Relaxed crystal structures

Sr2VO3 (P-3m1), relaxed in r2SCAN+U:
{"group": "P-3m1", "cell": {"a": 3.451, "c": 8.304}, "sites": [["Sr", "2d", "1/3", "2/3", 0.3144], ["V", "1a", 0, 0, 0], ["O", "1b", 0, 0, 0.5], ["O", "2d", "1/3", "2/3", 0.8698]]}
